Relaxed surfaces of YZr (Pbcm)

Miller indices refer to the conventional cell with roughly a = 7.5 Å, b = 5.5 Å, c = 5.2 Å. A slab's termination, or an adsorbate's site, needn't be the most stable one. Unless it was free, the lattice is the bulk crystal's, which may come from another functional.

A (100) slab (8 Y and 8 Zr atoms), relaxed in PBEsol:
16
Lattice="5.2544 0 0 0 5.5548 0 0 0 27.7101" pbc="T T F"
Y 1.314 0.098 7.64
Y 3.941 2.68 7.64
Zr 1.314 3.18 9.51
Zr 3.941 5.152 9.51
Zr 1.314 0.417 10.863
Zr 3.941 2.36 10.863
Y 1.314 2.992 12.721
Y 3.941 5.34 12.721
Y 1.314 0.215 14.989
Y 3.941 2.562 14.989
Zr 1.314 3.195 16.847
Zr 3.941 5.137 16.847
Zr 1.314 0.403 18.2
Zr 3.941 2.375 18.2
Y 1.314 2.875 20.07
Y 3.941 5.457 20.07
